Relaxed surfaces of SY2C (P63/mmc)

Miller indices refer to the conventional cell with roughly a = 3.7 Å, c = 25.6 Å. A slab's termination, or an adsorbate's site, needn't be the most stable one. Unless it was free, the lattice is the bulk crystal's, which may come from another functional.

A (10-14) slab (16 C, 16 S and 32 Y atoms), relaxed in r2SCAN:
64
Lattice="3.7156 0 0 0 28.664 0 0 0 27.9851" pbc="T T F"
Y 0 18.65 7.949
S 0 16.115 8.622
Y 0 25.36 8.809
Y 1.858 13.926 9.044
C 1.858 19.249 9.202
C 0 12.423 9.444
S 0 8.571 9.533
S 0 22.898 9.568
Y 1.858 10.666 9.66
Y 1.858 6.411 9.928
C 1.858 25.998 10.068
C 0 4.871 10.341
Y 1.858 3.097 10.543
S 0 1.064 10.586
Y 1.858 17.298 10.646
Y 0 20.302 10.737
Y 1.858 23.98 11.428
Y 0 27.102 11.52
S 1.858 14.727 11.666
Y 0 12.552 11.824
C 1.858 10.881 12.098
C 0 18.116 12.108
Y 0 9.214 12.449
S 1.858 7.122 12.541
S 1.858 21.389 12.51
Y 0 5.013 12.699
C 0 24.74 13.005
C 1.858 3.309 13.054
Y 0 1.678 13.315
S 1.858 28.102 13.391
Y 0 15.922 13.532
Y 1.858 18.811 13.673
Y 0 22.622 14.312
Y 1.858 25.512 14.453
S 0 13.331 14.595
Y 1.858 11.092 14.67
C 0 9.461 14.931
C 1.858 16.694 14.98
Y 1.858 7.757 15.286
S 0 5.648 15.444
Y 1.858 3.555 15.536
S 0 20.045 15.475
C 0 1.888 15.887
C 1.858 23.318 15.877
Y 1.858 0.218 16.161
S 0 26.707 16.319
Y 1.858 14.331 16.465
Y 0 17.454 16.557
Y 1.858 21.132 17.249
Y 0 24.136 17.339
Y 0 9.673 17.442
S 1.858 11.705 17.399
C 1.858 7.898 17.644
C 0 15.436 17.917
Y 0 6.359 18.057
Y 0 2.104 18.325
S 1.858 18.536 18.417
C 1.858 0.347 18.541
S 1.858 4.199 18.453
C 0 22.185 18.784
Y 0 27.508 18.941
Y 1.858 16.074 19.176
S 1.858 25.319 19.363
Y 1.858 22.783 20.037

A (10-11) slab (16 C, 16 S and 32 Y atoms), relaxed in r2SCAN with the first 41 atoms held:
64
Lattice="3.7156 0 0 1.8578 25.8129 0 0 0 31.7958" pbc="T T F"
Y 1.858 9.946 11.944
C 3.716 2.089 12.038
Y 3.716 20.125 12.142
C 1.858 14.928 12.57
S 3.716 24.609 12.705
C 3.716 8.478 12.84
Y 1.858 3.282 13.269
C 1.858 21.317 13.373
Y 3.716 13.46 13.466
Y 1.858 7.018 13.738
Y 3.716 0.487 13.999
S 3.716 17.989 14.035
S 1.858 11.502 14.302
S 3.716 5.016 14.568
Y 3.716 22.518 14.604
Y 1.858 15.987 14.865
Y 3.716 9.545 15.137
C 1.858 1.688 15.23
Y 1.858 19.723 15.334
C 3.716 14.527 15.763
S 1.858 24.208 15.898
C 1.858 8.077 16.033
Y 3.716 2.88 16.461
C 3.716 20.916 16.565
Y 1.858 13.059 16.659
Y 3.716 6.616 16.931
Y 1.858 0.086 17.191
S 1.858 17.588 17.228
S 3.716 11.101 17.494
S 1.858 4.615 17.76
Y 1.858 22.117 17.797
Y 3.716 15.586 18.058
Y 1.858 9.143 18.329
C 3.716 1.287 18.423
Y 3.716 19.322 18.527
C 1.858 14.126 18.955
S 3.716 23.807 19.091
C 3.716 7.675 19.226
Y 1.858 2.479 19.654
C 1.858 20.515 19.758
Y 3.716 12.658 19.852
S 3.716 18.713 7.743
Y 1.858 16.826 8.608
Y 1.858 20.419 9.03
S 1.858 25.22 9.536
C 3.716 15.416 9.557
C 3.716 21.519 10.245
Y 1.858 13.915 10.281
Y 1.858 0.825 10.801
S 1.858 18.372 10.891
S 3.716 11.833 10.973
Y 1.858 23.004 11.149
Y 3.716 16.405 11.695
Y 1.858 6.201 20.088
Y 1.858 25.614 20.415
S 1.858 10.761 20.845
Y 3.716 21.584 20.771
S 3.716 4.209 20.916
C 1.858 1.026 21.505
Y 3.716 8.68 21.504
C 1.858 7.151 22.252
Y 3.716 2.183 22.767
Y 3.716 5.776 23.178
S 1.858 3.82 24.054

A (10-13) slab (16 C, 16 S and 32 Y atoms), relaxed in r2SCAN with the first 39 atoms held:
64
Lattice="3.7156 0 0 1.8578 27.3704 0 0 0 30.5328" pbc="T T F"
S 1.858 16.083 12.004
C 3.716 19.474 12.136
Y 1.858 4.348 12.167
Y 3.716 13.943 12.344
S 1.858 22.831 12.255
C 3.716 26.188 12.374
S 3.716 2.208 12.506
C 1.858 12.313 12.876
Y 3.716 10.677 13.406
Y 1.858 20.354 13.614
Y 3.716 17.466 13.672
S 1.858 8.578 13.761
Y 1.858 27.06 13.85
Y 3.716 24.173 13.907
Y 3.716 6.479 14.116
C 1.858 4.843 14.645
S 3.716 14.948 15.015
C 1.858 18.339 15.147
Y 3.716 3.213 15.178
S 3.716 21.696 15.266
Y 1.858 12.808 15.355
C 1.858 25.053 15.385
S 1.858 1.073 15.517
C 3.716 11.179 15.887
Y 1.858 9.542 16.417
Y 3.716 19.219 16.625
Y 1.858 16.331 16.683
S 3.716 7.443 16.772
Y 1.858 23.038 16.919
Y 3.716 25.926 16.861
Y 1.858 5.344 17.127
C 3.716 3.708 17.657
S 1.858 13.813 18.027
Y 1.858 2.078 18.189
C 3.716 17.204 18.158
S 1.858 20.561 18.277
Y 3.716 11.673 18.366
C 3.716 23.918 18.396
S 1.858 27.309 18.528
Y 3.716 19.689 7.931
S 3.716 17.2 8.845
C 1.858 20.408 9.114
S 3.716 24.146 9.336
Y 1.858 15.036 9.46
C 3.716 13.56 10.009
Y 1.858 11.827 10.443
Y 3.716 21.722 10.475
S 3.716 9.723 10.595
Y 1.858 18.604 10.72
Y 1.858 25.323 10.895
Y 1.858 7.609 11.224
C 3.716 6.103 11.774
C 1.858 9.924 18.763
Y 3.716 8.425 19.305
Y 1.858 17.867 19.413
Y 3.716 22.01 19.832
Y 1.858 24.906 19.826
S 1.858 6.299 19.945
Y 3.716 4.216 20.072
C 1.858 2.462 20.535
Y 3.716 1.028 21.088
C 1.858 22.994 21.349
S 3.716 26.182 21.685
Y 3.716 23.695 22.596

A (0001) slab (8 C, 8 S and 16 Y atoms), relaxed in r2SCAN:
32
Lattice="3.7156 0 0 0 6.4357 0 0 0 40.9115" pbc="T T F"
S 1.858 1.144 7.883
Y 0 0.115 9.471
Y 1.858 3.131 9.609
C 0 2.157 10.894
C 1.858 5.314 10.863
Y 1.858 1.059 12.241
Y 0 4.315 12.194
S 1.858 3.206 14.056
S 0 6.43 14.053
Y 0 2.143 15.889
Y 1.858 5.351 15.897
C 1.858 1.061 17.24
C 0 4.282 17.234
Y 1.858 3.209 18.575
Y 0 6.432 18.572
S 0 2.137 20.455
S 1.858 5.354 20.457
Y 1.858 3.214 22.339
Y 0 6.427 22.336
C 1.858 1.064 23.677
C 0 4.279 23.672
Y 0 2.133 25.015
Y 1.858 5.361 25.023
S 1.858 3.212 26.859
S 0 6.424 26.856
Y 1.858 1.097 28.718
Y 0 4.277 28.67
C 0 2.096 30.048
C 1.858 5.375 30.018
Y 0 6.349 31.302
Y 1.858 3.333 31.441
S 0 4.361 33.029

A (21-30) slab (36 C, 36 S and 72 Y atoms), relaxed in r2SCAN:
144
Lattice="9.8307 0 0 0 25.6115 0 0 0 28.2731" pbc="T T F"
S 1.1 19.209 7.632
Y 2.972 17.221 8.329
Y 2.972 21.196 8.329
C 4.936 15.94 8.892
S 7.334 19.209 8.875
C 4.936 22.478 8.892
Y 6.899 14.638 8.992
Y 6.899 23.779 8.992
S 9.121 0.083 9.101
S 9.121 12.723 9.101
Y 9.39 17.455 9.366
Y 9.39 20.962 9.366
Y 1.34 1.951 9.874
Y 1.34 10.855 9.874
C 1.571 16.189 9.865
C 1.571 22.228 9.865
S 3.696 19.209 10.078
Y 3.593 14.692 10.253
Y 3.593 23.725 10.253
S 5.627 12.81 10.409
Y 5.827 17.407 10.421
Y 5.827 21.01 10.421
S 5.627 25.607 10.409
C 3.289 3.197 10.469
C 3.289 9.609 10.469
Y 5.3 4.459 10.58
S 7.303 6.403 10.632
Y 5.3 8.347 10.58
C 7.888 15.992 10.73
C 7.888 22.426 10.73
Y 7.802 1.667 10.948
Y 7.802 11.139 10.948
Y 0.09 14.645 11.119
Y 0.09 23.772 11.119
C 9.782 2.974 11.426
C 9.782 9.832 11.426
S 0.145 19.209 11.373
S 2.085 0.006 11.655
S 2.085 12.8 11.655
Y 1.973 4.451 11.845
Y 1.973 8.354 11.845
Y 2.221 17.345 11.854
Y 2.221 21.072 11.854
S 3.98 6.403 11.952
Y 4.173 1.767 12.053
Y 4.173 11.039 12.053
C 6.271 3.158 12.313
C 6.271 9.648 12.313
C 4.276 15.964 12.294
C 4.276 22.453 12.294
Y 6.346 14.653 12.539
Y 6.346 23.764 12.539
S 6.457 19.209 12.61
Y 8.312 4.513 12.687
Y 8.312 8.293 12.687
S 8.429 12.838 12.896
Y 8.55 17.294 12.927
Y 8.55 21.124 12.927
S 8.429 25.579 12.896
S 0.509 6.403 13.242
Y 0.624 1.817 13.406
Y 0.624 10.989 13.406
C 0.793 15.987 13.361
C 0.793 22.43 13.361
Y 2.844 14.651 13.768
Y 2.844 23.766 13.768
C 2.705 3.194 13.852
C 2.705 9.611 13.852
S 2.944 19.209 13.871
S 4.915 0 14.137
Y 4.799 4.504 14.139
Y 4.799 8.302 14.139
S 4.915 12.806 14.137
Y 5.032 17.31 14.134
Y 5.032 21.108 14.134
S 6.887 6.403 14.402
C 7.126 16 14.421
C 7.126 22.417 14.421
Y 6.987 1.845 14.505
Y 6.987 10.96 14.505
C 9.038 3.182 14.912
C 9.038 9.624 14.912
Y 9.207 14.623 14.867
Y 9.207 23.794 14.867
S 9.322 19.209 15.031
Y 1.28 4.488 15.346
Y 1.28 8.318 15.346
S 1.402 0.033 15.377
S 1.402 12.773 15.377
Y 1.519 17.319 15.586
Y 1.519 21.098 15.586
Y 3.484 1.847 15.734
S 3.374 6.403 15.663
Y 3.484 10.959 15.734
C 5.554 3.158 15.979
C 5.554 9.647 15.979
C 3.56 15.964 15.96
C 3.56 22.454 15.96
Y 5.657 14.572 16.22
Y 5.657 23.845 16.22
S 5.85 19.209 16.321
Y 7.61 4.54 16.419
Y 7.61 8.266 16.419
Y 7.857 17.257 16.428
Y 7.857 21.16 16.428
S 7.746 12.812 16.618
S 7.746 25.605 16.618
C 0.048 15.78 16.847
C 0.048 22.637 16.847
S 9.686 6.403 16.9
Y 9.741 1.839 17.154
Y 9.741 10.966 17.154
Y 2.028 14.473 17.325
Y 2.028 23.945 17.325
C 1.942 3.186 17.544
C 1.942 9.62 17.544
S 2.528 19.209 17.641
Y 4.531 17.265 17.693
Y 4.531 21.152 17.693
C 6.541 16.003 17.804
C 6.541 22.414 17.804
S 4.204 0.004 17.864
Y 4.004 4.601 17.852
Y 4.004 8.204 17.852
S 4.204 12.802 17.864
Y 6.238 1.886 18.02
Y 6.238 10.919 18.02
S 6.135 6.403 18.195
C 8.259 3.383 18.408
C 8.259 9.423 18.408
Y 8.491 14.757 18.399
Y 8.491 23.661 18.399
Y 0.44 4.65 18.907
Y 0.44 8.156 18.907
S 0.71 12.888 19.172
S 0.71 25.529 19.172
Y 2.931 1.832 19.281
Y 2.931 10.973 19.281
C 4.895 3.134 19.381
S 2.496 6.403 19.398
C 4.895 9.672 19.381
Y 6.859 4.415 19.944
Y 6.859 8.391 19.944
S 8.731 6.403 20.641
